Relaxed point defects in HfSn2O6 (Cmmm)

Each is one defect in a periodic cell, named by the atoms that it adds and removes. Nearby atoms may have rearranged, and its site needn't be the most stable one. Unless it was free, the lattice is the bulk crystal's, which may come from another functional.

O in place of one Sn atom (Hf12O73Sn23, charge -4), loosely relaxed in r2SCAN:
108
Lattice="3.3871 -10.1653 3.205 6.7742 0 9.6149 -6.7742 0 9.6149" pbc="T T T"
O 0.045 -2.096 3.229
O 1.647 -8.45 4.791
O 1.265 -7.001 4.799
Sn 0.049 -3.37 4.806
O 2.092 -3.301 4.816
O 1.331 -0.137 4.843
O -1.343 -0.045 4.808
Hf 3.405 -10.075 6.398
O 0.055 -4.708 6.399
Sn 3.418 -3.416 6.408
O -0.042 -2.072 6.423
O -3.343 -1.329 6.423
O 3.431 -1.338 6.403
Sn -0.026 -6.767 6.453
O 3.327 -5.355 6.516
O 3.536 -8.219 6.734
Sn 3.408 -6.693 7.94
O 1.298 -6.789 8.031
O -1.327 -6.687 8.046
O 5.497 -6.691 8.04
O -2.032 -3.396 8.017
Sn 0.037 -3.367 8.016
O 4.741 -3.314 8.043
O 2.081 -3.246 8.039
O -5.436 -0.13 7.974
O 1.301 -0.047 7.97
Hf 3.375 -0.038 7.996
O 5.434 -0.034 8.014
Hf 3.365 -10.116 9.59
O 6.761 -8.854 9.591
O -0.011 -8.837 9.625
O 3.388 -8.051 9.636
Sn 0.026 -6.763 9.634
Sn 6.802 -6.775 9.593
O -3.412 -5.422 9.609
O 3.356 -5.396 9.614
O 0.066 -4.683 9.607
O 6.83 -4.699 9.626
Sn -3.367 -3.367 9.62
Sn 3.412 -3.324 9.618
O 6.848 -2.082 9.579
O 0.014 -2.045 9.624
O -3.336 -1.308 9.616
O 3.389 -1.259 9.65
Hf -0.005 -10.159 11.227
O 2.083 -10.142 11.229
O 8.074 -6.81 11.2
O -1.275 -6.673 11.185
Sn 3.377 -6.712 11.195
O 5.441 -6.697 11.174
Sn 0.026 -3.375 11.214
O 2.094 -3.354 11.219
O 4.733 -3.392 11.218
O -4.688 -3.293 11.188
O -2.023 -3.335 11.187
Sn 6.806 -3.339 11.21
O 5.514 -0.398 11.221
O 1.322 -6.763 11.252
Sn -3.369 -6.693 11.299
O -3.2 -8.219 12.497
O 6.567 -8.818 12.699
O -3.432 -5.355 12.724
Hf -3.374 -10.073 12.835
Hf 3.446 -10.128 12.821
O 0.018 -8.847 12.798
O 3.442 -8.049 12.797
Sn 6.738 -6.767 12.768
O 3.409 -5.403 12.813
O 0.065 -4.671 12.812
O 6.821 -4.716 12.825
Sn -3.371 -3.412 12.817
Sn 3.414 -3.327 12.811
O 0.041 -2.051 12.812
O -3.342 -1.326 12.786
O 3.383 -1.271 12.802
Sn -0.055 -6.758 12.852
O -2.032 -10.155 14.423
Hf 0.014 -10.138 14.427
O 2.112 -10.122 14.419
O 4.744 -10.117 14.421
Hf 6.928 -9.977 14.414
O 1.382 -6.783 14.421
O -1.238 -6.747 14.426
Sn 3.397 -6.736 14.416
O 5.45 -6.716 14.423
Sn 0.011 -3.383 14.423
O 4.734 -3.386 14.416
O -2.034 -3.315 14.413
O 2.101 -3.35 14.421
Hf -3.387 -0.048 14.412
Hf 3.376 -0.02 14.429
O 1.308 -0.035 14.459
Hf 3.444 -10.138 16.02
O 3.443 -8.059 16.036
Sn -0.047 -6.771 15.995
O 3.418 -5.428 16.031
O 0.063 -4.68 16.034
Sn 3.424 -3.377 16.024
O 0.008 -2.066 16.012
O 0.019 -8.863 16.051
O 6.587 -8.815 16.138
O 2.086 -10.155 17.611
O 1.327 -6.774 17.59
Sn 3.381 -6.745 17.647
Sn 0.034 -3.376 17.63
O 2.114 -3.375 17.613
O 3.399 -8.061 19.212
Hf 3.366 -10.129 19.254

O in place of one Sn atom (Hf12O73Sn23, charge -1, atomic moments summing to 0.9 μB), loosely relaxed in r2SCAN:
108
Lattice="3.3871 -10.1653 3.205 6.7742 0 9.6149 -6.7742 0 9.6149" pbc="T T T"
Hf 3.378 -10.068 3.209
O -0.005 -2.1 3.222
O 1.261 -6.761 4.818
Sn 0.003 -3.429 4.794
O 2.088 -3.396 4.813
O -1.342 -0.082 4.838
O 1.315 -0.064 4.841
O 3.928 -6.282 5.095
O 3.746 -5.519 6.281
Hf 3.367 -10.131 6.407
Sn 0.028 -6.806 6.361
O -0.044 -4.724 6.4
Sn 3.419 -3.306 6.362
O 0.012 -2.113 6.414
O -3.401 -1.334 6.419
O 3.379 -1.291 6.405
Hf -0.017 -0.043 6.41
O 3.4 -8.21 6.612
O 2.098 -3.503 7.942
Hf 6.747 -10.121 8.016
Sn 3.398 -6.882 8.03
O -1.301 -6.786 7.977
O 1.338 -6.728 7.995
O -2.072 -3.397 8.005
Sn 0.003 -3.436 7.992
O 4.696 -3.43 7.972
O -5.459 -0.073 7.98
Hf -3.415 -0.003 8.001
O -1.335 -0.025 8.023
O 1.301 -0.014 8.019
O 5.434 -0.044 7.99
O 5.474 -6.773 8.061
O 0.004 -8.849 9.597
O 6.76 -8.829 9.627
Sn 0.011 -6.786 9.577
O 3.407 -5.491 9.58
O -3.371 -5.446 9.626
O -0.003 -4.722 9.604
O 6.77 -4.706 9.618
Sn -3.389 -3.381 9.605
Sn 3.383 -3.419 9.587
O 0.04 -2.098 9.581
O 6.743 -2.081 9.602
O 3.354 -1.356 9.596
O -3.389 -1.302 9.607
Hf -0.012 -0.01 9.613
O 3.384 -8.126 9.674
Sn 6.77 -6.762 9.671
Hf 6.769 -10.148 11.232
O -1.295 -6.754 11.177
O 1.328 -6.774 11.189
Sn 3.398 -6.772 11.229
O 8.084 -6.776 11.227
Sn -0.002 -3.398 11.197
O 2.062 -3.43 11.193
O 4.684 -3.418 11.2
Sn 6.764 -3.372 11.21
O -4.708 -3.329 11.194
O -2.055 -3.297 11.185
O -5.464 -0.031 11.224
Hf -3.417 0 11.21
O -1.334 -0.01 11.214
O 1.298 -0.002 11.217
Hf 3.388 -0.012 11.212
O 5.438 -0.039 11.216
Sn -3.39 -6.778 11.267
O 5.455 -6.783 11.268
O -3.324 -8.167 12.646
O -3.336 -5.326 12.671
O 6.754 -8.87 12.823
O -0.056 -8.81 12.827
O 3.316 -8.092 12.83
Sn -0.008 -6.766 12.754
O 3.319 -5.458 12.825
O -0.025 -4.719 12.813
O 6.753 -4.705 12.793
Sn 3.38 -3.398 12.807
Sn -3.388 -3.336 12.798
O 0.017 -2.09 12.806
O -3.393 -1.286 12.83
O 3.361 -1.349 12.809
Hf -0.016 -0.003 12.819
Sn 6.818 -6.777 12.872
O 1.211 -6.771 14.418
Sn 3.348 -6.772 14.427
O 5.38 -6.796 14.421
Sn 0.009 -3.398 14.419
O 2.065 -3.397 14.414
O 4.691 -3.407 14.417
O -2.051 -3.337 14.398
O -1.334 -0.002 14.416
O 1.297 -0.016 14.414
Hf 3.377 -0.029 14.414
O -1.412 -6.606 14.536
O 6.756 -8.888 16.035
O -0.03 -8.807 16.013
O 3.318 -8.083 16.031
O 3.32 -5.457 16.029
O 0.019 -4.707 16.04
Sn 3.383 -3.393 16.02
O -0.011 -2.088 16.01
Sn 0.039 -6.757 16.116
Sn 3.408 -6.762 17.646
Sn 0.005 -3.375 17.635
O 2.071 -3.387 17.623
O 1.335 -6.776 17.684
Hf 3.371 -10.154 19.238
O 3.405 -8.086 19.214

O in place of one Sn atom (Hf12O73Sn23, charge -3, atomic moments summing to 0.9 μB), loosely relaxed in r2SCAN:
108
Lattice="3.3871 -10.1653 3.205 6.7742 0 9.6149 -6.7742 0 9.6149" pbc="T T T"
O 0.028 -2.106 3.206
O 1.762 -8.051 4.793
O 1.313 -6.738 4.791
Sn 0.038 -3.359 4.807
O 2.083 -3.317 4.814
O -1.307 -0.095 4.826
Hf -3.349 -0.02 4.812
O 1.365 -0.114 4.853
Hf 3.461 -10.113 6.416
O 0.016 -4.699 6.401
Sn 3.411 -3.437 6.411
O -0.014 -2.071 6.431
O 3.431 -1.353 6.408
O -3.347 -1.326 6.41
Sn -0.086 -6.734 6.479
O 3.334 -5.368 6.52
O 3.415 -8.24 6.721
Sn 3.379 -6.697 7.935
O 1.264 -6.752 8.028
O 5.469 -6.757 8.024
O -2.037 -3.39 8.016
Sn 0.032 -3.368 8.025
O 2.074 -3.264 8.046
O 4.735 -3.312 8.042
O -5.41 -0.075 7.97
O 5.467 -0.093 7.99
O 1.339 -0.013 7.99
Hf 3.42 -0.047 7.991
O -1.358 -6.733 8.066
Hf 3.396 -10.12 9.6
O 6.791 -8.865 9.598
O 0.025 -8.842 9.615
O 3.356 -8.054 9.622
Sn 0.003 -6.771 9.649
Sn 6.776 -6.79 9.579
O -3.416 -5.433 9.608
O 3.352 -5.411 9.618
O 0.029 -4.693 9.618
O 6.796 -4.719 9.611
Sn -3.368 -3.378 9.62
Sn 3.408 -3.343 9.616
O 6.829 -2.099 9.589
O 0.028 -2.047 9.629
O -3.336 -1.313 9.607
O 3.4 -1.262 9.661
Hf 0.032 -10.162 11.223
O 2.108 -10.153 11.232
O -1.311 -6.758 11.207
O 8.036 -6.773 11.198
Sn 3.347 -6.724 11.195
O 5.409 -6.74 11.158
Sn 0.021 -3.377 11.221
O 2.091 -3.365 11.221
O 4.731 -3.38 11.215
Sn 6.805 -3.376 11.204
O -4.695 -3.304 11.186
O -2.029 -3.327 11.189
O 5.525 -0.186 11.218
O -5.396 -0.012 11.214
O 1.297 -6.756 11.262
Sn -3.407 -6.704 11.301
O -3.402 -8.233 12.552
O 6.712 -8.804 12.733
Sn 6.679 -6.744 12.744
O -3.43 -5.369 12.712
Hf -3.323 -10.128 12.815
Hf 3.456 -10.135 12.82
O 0.032 -8.858 12.801
O 3.434 -8.055 12.802
O 3.423 -5.414 12.813
O 0.037 -4.681 12.813
O 6.781 -4.715 12.828
Sn -3.371 -3.432 12.816
Sn 3.413 -3.336 12.811
O 0.053 -2.053 12.817
O -3.338 -1.342 12.795
O 3.396 -1.267 12.784
Sn -0.067 -6.765 12.864
Hf 0.042 -10.152 14.425
O 2.129 -10.135 14.422
O 4.771 -10.107 14.421
Hf 6.909 -10.009 14.405
O -1.262 -6.8 14.426
O 1.37 -6.775 14.422
O 5.452 -6.759 14.427
Sn 3.379 -6.741 14.419
Sn 0.009 -3.392 14.423
O 2.099 -3.366 14.417
O 4.729 -3.377 14.417
O -2.04 -3.325 14.416
Hf -3.354 -0.05 14.412
O -1.277 -0.002 14.404
Hf 3.457 -10.145 16.022
O 0.029 -8.876 16.049
O 3.437 -8.063 16.036
Sn -0.061 -6.78 15.985
O 3.427 -5.435 16.032
O 0.037 -4.693 16.032
Sn 3.418 -3.379 16.025
O 0.037 -2.069 16.006
O 6.749 -8.792 16.086
O 4.734 -10.16 17.642
O 1.303 -6.776 17.582
Sn 3.35 -6.75 17.65
Sn 0.023 -3.386 17.622
O 2.103 -3.382 17.614
Hf 3.396 -10.136 19.24
O 3.363 -8.064 19.233

O in place of one Sn atom (Hf12O73Sn23, charge +1, atomic moments summing to 0.8 μB), loosely relaxed in r2SCAN:
108
Lattice="3.3871 -10.1653 3.205 6.7742 0 9.6149 -6.7742 0 9.6149" pbc="T T T"
O -0.006 -2.112 3.209
Hf 0.018 -0.013 3.191
Sn -0.013 -3.419 4.807
O 2.062 -3.355 4.793
Hf -3.361 -0.01 4.812
O -1.303 -0.049 4.823
O 1.337 -0.029 4.82
O 1.463 -6.568 4.985
O 2.829 -6.362 5.22
O 3.047 -5.537 6.341
O -0.022 -4.731 6.423
Sn 3.357 -3.284 6.374
O 0.01 -2.109 6.416
O -3.371 -1.336 6.403
O 3.407 -1.265 6.395
Hf 0.015 -0.036 6.414
Sn -0.048 -6.786 6.507
O 3.435 -8.17 6.553
O 4.672 -3.483 7.945
O 5.454 -6.729 7.984
O -2.075 -3.408 8.013
Sn -0.011 -3.415 8.018
O 2.073 -3.415 7.98
O -5.439 -0.055 7.982
Hf -3.383 -0.03 8.005
O -1.301 -0.015 8.023
O 1.34 -0.007 8.02
O 5.466 -0.022 7.985
Sn 3.39 -6.869 8.05
O -1.333 -6.784 8.067
O 1.311 -6.8 8.053
O 0.01 -8.858 9.621
O 6.771 -8.808 9.616
Sn 0.007 -6.791 9.648
Sn 6.772 -6.753 9.592
O -3.389 -5.484 9.63
O 3.384 -5.478 9.583
O 0.008 -4.725 9.619
O 6.774 -4.711 9.603
Sn -3.388 -3.421 9.613
Sn 3.384 -3.404 9.593
O 0.021 -2.092 9.61
O 6.748 -2.091 9.589
O -3.375 -1.34 9.616
O 3.402 -1.326 9.593
Hf 0.02 -0.01 9.614
O 3.405 -8.12 9.665
Hf 6.803 -10.137 11.222
Sn -3.366 -6.855 11.22
O -1.291 -6.761 11.23
O 1.349 -6.78 11.225
Sn 3.405 -6.763 11.223
O 5.458 -6.767 11.192
O 8.093 -6.781 11.188
O -4.703 -3.388 11.223
O -2.063 -3.356 11.212
Sn 0.001 -3.41 11.212
O 2.074 -3.41 11.208
O 4.697 -3.413 11.199
Sn 6.766 -3.386 11.199
O -5.439 -0.051 11.216
Hf -3.379 -0.004 11.191
O 1.34 -0.007 11.213
Hf 3.416 -0.021 11.22
O 5.472 -0.022 11.223
O -3.588 -5.322 12.605
O -3.364 -8.134 12.709
Sn 6.781 -6.769 12.748
Hf -3.367 -10.088 12.817
O -0.016 -8.842 12.818
O 6.843 -8.809 12.845
O 3.441 -8.081 12.829
Sn 0.046 -6.791 12.805
O 3.428 -5.456 12.826
O -0.01 -4.731 12.825
O 6.792 -4.734 12.813
Sn 3.389 -3.388 12.812
Sn -3.374 -3.285 12.814
O -0.008 -2.093 12.816
O -3.359 -1.271 12.835
O 3.398 -1.325 12.816
Hf 0.021 -0.002 12.812
O 2.087 -10.155 14.418
O 1.349 -6.785 14.416
Sn 3.431 -6.768 14.418
O 5.581 -6.778 14.416
O -1.339 -6.625 14.393
O -2.089 -3.444 14.422
Sn 0.006 -3.411 14.41
O 2.073 -3.4 14.413
O 4.703 -3.405 14.417
O 1.335 -0.028 14.408
O -0.032 -8.81 15.985
O 6.813 -8.832 16.016
O 3.441 -8.077 16.015
Sn 0.032 -6.773 16.019
O 3.427 -5.462 16.014
O -0.006 -4.729 16
Sn 3.386 -3.396 16.02
O -0.022 -2.105 16.003
Hf 0.016 -0.021 16.016
Hf 0.01 -10.088 17.621
O 2.081 -10.149 17.606
O 1.323 -6.786 17.614
Sn 3.383 -6.762 17.63
Sn -0.008 -3.399 17.616
O 2.067 -3.42 17.616
O 3.397 -8.113 19.191

Hf in place of one O atom (Hf13O71Sn24, charge +2), loosely relaxed in r2SCAN:
108
Lattice="3.3871 -10.1653 3.205 6.7742 0 9.6149 -6.7742 0 9.6149" pbc="T T T"
Hf 1.972 -4.89 3.226
O -0.034 -2.104 3.21
O 1.261 -6.555 4.644
Sn 3.517 -6.84 4.749
O 1.914 -3.622 4.828
O -1.316 -0.021 4.808
Sn -0.142 -3.305 4.885
Hf 3.371 -10.163 6.407
O 3.353 -8.079 6.36
Sn 0.013 -6.756 6.407
O 3.436 -5.459 6.379
O -0.115 -4.705 6.423
Sn 3.345 -3.405 6.417
O -3.414 -1.322 6.395
O 3.27 -1.336 6.37
O -0.011 -2.045 6.454
Hf -0.002 -10.14 8.013
O 4.699 -10.132 7.998
Hf 6.772 -10.107 8.025
O -1.303 -6.818 8.015
O 1.339 -6.757 7.975
Sn 3.41 -6.752 7.986
O 5.473 -6.826 8.011
O -2.1 -3.36 8.019
Sn -0.036 -3.404 8.026
O 2.041 -3.444 7.988
O 4.681 -3.362 8.011
Hf 3.397 -0.082 7.997
O 5.466 -0.085 7.999
Hf -3.377 -0.024 8.013
O -1.305 -0.011 8.03
Hf 3.387 -10.122 9.622
O 0.028 -8.845 9.621
O 3.349 -8.061 9.593
Sn 0.038 -6.789 9.593
Sn 6.787 -6.771 9.622
O 3.397 -5.449 9.603
O 0.035 -4.735 9.598
O 6.66 -4.74 9.617
Sn -3.436 -3.412 9.614
Sn 3.35 -3.406 9.584
O 0.155 -2.065 9.574
O 6.786 -2.131 9.571
O 3.347 -1.357 9.613
O -3.5 -1.338 9.63
Hf 0.036 -0.001 9.611
O 6.855 -8.819 9.674
O -3.349 -5.483 9.676
O -1.918 -3.173 10.942
O -2.058 -10.146 11.209
O 4.717 -10.103 11.197
Sn -3.275 -6.922 11.23
O -1.257 -6.79 11.218
Sn 3.361 -6.759 11.204
O 5.427 -6.816 11.173
O 1.33 -6.733 11.215
O -4.857 -3.633 11.211
Sn 0.086 -3.397 11.164
O 2.088 -3.414 11.235
O 4.641 -3.366 11.207
Sn 6.633 -3.348 11.167
Hf 3.39 -0.066 11.237
O 5.462 -0.083 11.2
O -5.457 -0.031 11.239
O 1.317 -0.014 11.253
O 8.095 -6.548 11.415
O 6.783 -8.918 12.819
O 0.033 -8.841 12.803
O -3.358 -8.228 12.805
O 3.435 -8.064 12.82
Sn 6.526 -6.948 12.835
Sn 0.048 -6.78 12.814
O 3.437 -5.451 12.818
O -0.105 -4.694 12.814
O 6.676 -4.719 12.83
Sn 3.38 -3.393 12.827
Sn -2.692 -3.171 12.819
O -0.16 -2.119 12.818
O 3.378 -1.336 12.846
O -3.3 -1.248 12.833
O 2.077 -10.162 14.387
Hf 0.001 -10.137 14.402
O -1.235 -6.824 14.42
Sn 3.356 -6.757 14.44
O 1.332 -6.734 14.416
O 2.084 -3.43 14.411
O 4.641 -3.379 14.441
O 1.313 -0.005 14.388
O 5.405 -6.828 14.486
Sn 0.084 -3.412 14.463
O -1.317 -0.022 14.451
O -1.916 -3.186 14.695
Hf 3.347 -10.145 16.023
O 0.033 -8.826 16.02
O 6.847 -8.826 15.979
O 3.33 -8.08 16.042
Sn 0.04 -6.79 16.045
O 3.391 -5.446 16.04
O 0.026 -4.753 16.029
Hf 0.025 -0.06 16.02
Sn 3.35 -3.383 16.057
O 0.16 -2.104 16.066
Sn 3.408 -6.757 17.641
Sn -0.032 -3.459 17.611
O 1.339 -6.754 17.669
O 2.042 -3.471 17.651
O 3.369 -8.115 19.231
Hf 0.023 -0.088 19.218

Hf in place of one O atom (Hf13O71Sn24, charge +4), loosely relaxed in r2SCAN:
108
Lattice="3.3871 -10.1653 3.205 6.7742 0 9.6149 -6.7742 0 9.6149" pbc="T T T"
O -0.044 -2.028 3.149
O 1.222 -6.943 4.627
Sn 3.548 -6.657 4.781
Sn 0.016 -3.306 4.831
O 2.073 -3.312 4.797
Hf 3.388 -10.103 6.431
O 3.399 -8.048 6.375
Sn 0.029 -6.804 6.424
O 3.357 -5.448 6.387
O 0.074 -4.73 6.374
Sn 3.398 -3.401 6.395
O -0.014 -2.058 6.437
O -3.364 -1.298 6.408
O 3.454 -1.335 6.374
Hf -0.007 -10.141 8.041
O 2.067 -10.147 7.987
O 4.683 -10.141 7.99
O -1.294 -6.787 8.014
O 1.348 -6.81 7.982
Sn 3.416 -6.771 8.001
O 5.48 -6.79 8.01
O -2.062 -3.37 8.018
Sn 0.016 -3.418 8.009
O 4.72 -3.443 8.011
O 2.096 -3.309 8.003
Hf 3.253 -0.182 7.961
O 1.298 -0.045 7.991
Hf 3.34 -10.156 9.597
O 0.032 -8.825 9.609
O 3.377 -8.098 9.598
Sn 0.049 -6.762 9.588
Sn 6.801 -6.844 9.608
O 3.343 -5.476 9.597
O -3.405 -5.42 9.618
O 0.044 -4.713 9.609
Sn 3.401 -3.438 9.615
Sn -3.389 -3.349 9.607
O 6.747 -2.218 9.585
O 0.023 -2.077 9.609
O -3.52 -1.272 9.612
O 3.458 -1.346 9.627
Hf -6.417 -0.363 9.608
Hf -0.007 -0.015 9.618
O 6.797 -8.893 9.689
O 6.835 -4.792 9.653
O 5.379 -6.777 11.103
O -2.039 -10.133 11.167
Hf 0.057 -10.135 11.201
O 2.086 -10.141 11.235
O 1.327 -6.774 11.218
Sn 3.326 -6.794 11.193
O -1.233 -6.748 11.206
Sn -3.23 -6.634 11.214
Sn 0.015 -3.39 11.213
O 2.103 -3.366 11.235
O 4.731 -3.423 11.216
Sn 6.79 -3.447 11.234
O -4.711 -3.345 11.216
O -2.061 -3.333 11.189
O 1.298 -0.049 11.244
Hf 3.256 -0.167 11.293
O 8.006 -6.932 11.405
O 8.91 -9.88 11.478
O 6.573 -8.861 12.822
O -0.01 -8.817 12.808
Hf 8.469 -8.361 12.818
O 3.449 -8.086 12.826
Sn 0.047 -6.747 12.814
Sn 6.257 -6.54 12.837
O 3.574 -5.5 12.825
O -3.349 -5.328 12.81
O 0.029 -4.693 12.817
Sn 3.416 -3.429 12.837
Sn -3.364 -3.289 12.813
O -0.007 -2.061 12.821
O -3.352 -1.259 12.817
O 6.796 -4.654 12.868
O 3.444 -1.351 12.86
O 8.913 -9.881 14.162
Hf 0.058 -10.111 14.416
O 2.085 -10.145 14.408
O -1.232 -6.771 14.422
O 1.323 -6.791 14.414
O -2.054 -3.387 14.429
Sn 0.012 -3.363 14.419
O 2.085 -3.391 14.42
O 4.729 -3.403 14.437
O -2.039 -10.148 14.466
Sn 3.321 -6.78 14.464
O 5.371 -6.794 14.562
Hf 3.342 -10.162 16.05
O 6.801 -8.886 15.968
O 0.023 -8.824 16.029
O 3.362 -8.096 16.048
Sn 0.045 -6.782 16.041
O 3.349 -5.445 16.043
O 0.023 -4.741 15.976
Sn 3.394 -3.376 16.032
O -0.036 -2.055 16.083
Hf -0.007 -10.128 17.607
Sn 3.413 -6.753 17.63
Sn 0.006 -3.533 17.589
O 2.061 -3.373 17.627
O 2.063 -10.139 17.656
O 4.682 -10.142 17.655
O 1.339 -6.805 17.652
Hf 3.386 -10.125 19.206
O 3.385 -8.044 19.263

Hf in place of one O atom (Hf13O71Sn24, charge +6), loosely relaxed in r2SCAN:
108
Lattice="3.3871 -10.1653 3.205 6.7742 0 9.6149 -6.7742 0 9.6149" pbc="T T T"
Hf 1.361 -5.423 3.212
O 0.158 -2.087 3.22
Hf 0.114 -0.027 3.266
O 2.112 -3.818 4.551
O 1.507 -6.623 4.785
O -1.233 -0.067 4.85
Sn -0.156 -3.252 4.873
Sn 3.531 -7.001 5.007
Sn 0.019 -6.798 6.338
O -0.036 -4.712 6.313
O 3.346 -1.383 6.277
O 3.525 -5.508 6.422
Sn 3.418 -3.469 6.391
O -3.451 -1.278 6.401
O 0.139 -2.041 6.456
O 3.374 -8.157 6.574
O -1.295 -6.821 7.945
O 2.072 -3.465 7.944
Hf 3.542 -0.221 7.948
Hf 0.07 -10.093 8.023
O 1.333 -6.717 7.96
Sn 0 -3.469 7.987
O -2.063 -3.317 8.006
O 4.707 -3.287 8.012
O -1.281 -0.057 8
O 5.548 -0.068 7.984
Hf -3.371 -0.025 8.008
O 4.775 -10.081 8.074
O 5.476 -6.816 8.083
Sn 3.4 -6.743 8.078
Hf 3.459 -10.076 9.643
O 0.053 -8.825 9.642
Sn 0.012 -6.777 9.554
O -3.272 -5.489 9.598
O 3.447 -5.397 9.607
O -0.042 -4.73 9.597
Sn -3.36 -3.429 9.614
Sn 3.338 -3.387 9.588
O 0.06 -2.139 9.604
O 6.894 -2.032 9.618
O 3.327 -1.375 9.605
Hf -0.111 -0.173 9.618
O 6.892 -8.835 9.738
O 3.309 -8.036 9.666
Sn 6.785 -6.761 9.694
O 6.715 -4.677 9.7
O -3.438 -1.332 9.705
Sn -3.256 -6.996 10.995
O -2.044 -10.046 11.221
O 5.394 -6.853 11.241
O -1.301 -6.742 11.215
O 1.279 -6.683 11.195
Sn 3.282 -6.631 11.188
O 8.267 -6.604 11.239
O -2.076 -3.4 11.232
Sn 0.023 -3.45 11.217
O 2.058 -3.443 11.21
Sn 6.618 -3.266 11.186
O 4.623 -3.214 11.225
O -1.289 -0.019 11.232
Hf 3.55 -0.165 11.26
O 5.566 -0.097 11.25
O 4.807 -9.897 11.382
O -4.675 -3.803 11.477
Hf -3.335 -10.141 12.808
O 7.126 -9.01 12.797
O 0.083 -8.8 12.765
Sn 5.419 -8.111 12.811
O 3.385 -8.026 12.818
O -3.368 -7.907 12.808
Sn 0.022 -6.753 12.81
O 3.386 -5.409 12.824
O -0.06 -4.711 12.828
O 6.439 -4.626 12.828
Sn 3.32 -3.364 12.84
Sn -3.25 -3.033 12.815
O 0.026 -2.06 12.774
O -3.493 -1.122 12.823
O 3.329 -1.318 12.878
O 4.805 -9.898 14.25
O -2.047 -9.963 14.415
Hf 0.021 -10.004 14.39
O 5.406 -6.87 14.396
O -1.29 -6.768 14.418
O 1.282 -6.711 14.432
O -2.071 -3.416 14.386
Sn 0.022 -3.39 14.404
O 2.05 -3.44 14.445
O 4.63 -3.274 14.443
O -1.253 -0.029 14.376
Sn 3.293 -6.623 14.471
O 6.912 -8.851 15.944
Hf 3.465 -10.106 16.008
O 0.054 -8.744 16.027
O 3.321 -8.039 15.981
O 3.408 -5.37 16.046
O -0.059 -4.689 16.033
O 0.054 -2.113 16.02
Hf 0.098 -0.09 15.967
Sn 0.025 -6.706 16.089
Sn 3.338 -3.318 16.057
O 4.767 -10.127 17.577
Sn 3.404 -6.737 17.564
Sn -0.004 -3.417 17.638
Hf 0.079 -9.972 17.655
O 1.328 -6.706 17.697
O 2.06 -3.414 17.691
O 3.392 -8.174 19.062

Hf in place of one O atom (Hf13O71Sn24, charge +3, atomic moments summing to 0.8 μB), loosely relaxed in r2SCAN:
108
Lattice="3.3871 -10.1653 3.205 6.7742 0 9.6149 -6.7742 0 9.6149" pbc="T T T"
Hf 1.979 -4.855 3.216
O -0.025 -2.096 3.214
O 1.297 -6.533 4.625
Sn 3.533 -6.817 4.766
O 1.981 -3.581 4.778
O -1.324 -0.015 4.808
Sn -0.129 -3.298 4.881
O 3.318 -1.34 6.338
Hf 3.364 -10.151 6.408
O 3.372 -8.074 6.361
Sn 0.028 -6.756 6.403
O 3.395 -5.463 6.399
O -0.059 -4.698 6.406
Sn 3.329 -3.41 6.432
O -0.007 -2.048 6.449
O -3.404 -1.333 6.385
O 4.687 -10.121 8.008
O -1.297 -6.808 8.005
O 1.345 -6.793 7.973
Sn 3.415 -6.756 7.997
O 5.481 -6.807 8.023
O -2.1 -3.378 8.016
Sn -0.037 -3.405 8.022
O 2.036 -3.399 8.002
O 4.681 -3.371 8.012
Hf -3.389 -0.054 8.004
Hf 3.386 -0.104 8.003
O 5.456 -0.067 7.998
O -5.457 -0.018 8.004
O -1.317 -0.014 8.033
Hf 6.746 -10.032 8.052
Hf 3.37 -10.122 9.626
O 0.003 -8.864 9.627
O 3.368 -8.064 9.602
Sn 0.048 -6.811 9.585
Sn 6.799 -6.746 9.631
O -3.392 -5.484 9.644
O 3.389 -5.449 9.61
O 0.073 -4.756 9.57
O 6.713 -4.709 9.632
Sn -3.448 -3.418 9.597
Sn 3.354 -3.41 9.593
O 0.067 -2.09 9.605
O 6.789 -2.105 9.582
O 3.362 -1.364 9.619
Hf 0.018 -0.014 9.616
O 6.836 -8.804 9.707
O -3.455 -1.35 9.667
O -1.958 -3.426 10.982
Sn 0.089 -3.463 11.147
O 4.707 -10.149 11.206
Sn -3.253 -6.889 11.215
O -1.241 -6.754 11.21
O 1.342 -6.759 11.207
Sn 3.373 -6.764 11.208
O 5.439 -6.785 11.179
O 2.083 -3.375 11.243
O 4.65 -3.38 11.211
Sn 6.644 -3.321 11.172
Hf 3.378 -0.075 11.241
O 5.452 -0.068 11.205
O -5.472 -0.01 11.23
O -4.791 -3.587 11.259
O 1.295 -0.067 11.266
O 8.111 -6.523 11.42
O 6.772 -8.93 12.817
O 0.006 -8.84 12.773
O -3.342 -8.183 12.806
O 3.454 -8.077 12.824
Sn 6.549 -6.961 12.829
Sn 0.064 -6.786 12.806
O 3.422 -5.453 12.818
O -0.022 -4.709 12.816
O 6.704 -4.712 12.83
Sn 3.388 -3.396 12.827
Sn -2.557 -2.964 12.824
O -0.389 -2.172 12.818
O 3.394 -1.341 12.847
O -3.362 -1.187 12.839
O 2.05 -10.156 14.394
Hf -0.031 -10.077 14.385
O -1.222 -6.791 14.417
O 1.34 -6.767 14.417
Sn 3.367 -6.759 14.433
O 2.082 -3.392 14.404
O 4.652 -3.401 14.438
O 1.294 -0.051 14.373
O -1.342 -0.005 14.446
O 5.425 -6.812 14.478
Sn 0.09 -3.462 14.477
O -1.955 -3.432 14.661
Hf 3.322 -10.123 16.023
O 0.011 -8.804 16.019
O 6.83 -8.829 15.973
O 3.346 -8.087 16.036
O 3.379 -5.449 16.032
Sn 3.355 -3.389 16.048
O 0.069 -2.112 16.033
Hf 0.011 -0.055 16.017
Sn 0.05 -6.779 16.052
O 0.068 -4.754 16.059
Hf 6.763 -10.145 17.622
Sn 3.414 -6.76 17.632
Sn -0.035 -3.431 17.619
O 2.036 -3.418 17.636
O 1.344 -6.788 17.675
O 3.397 -8.115 19.232
Hf -0.002 -0.052 19.216
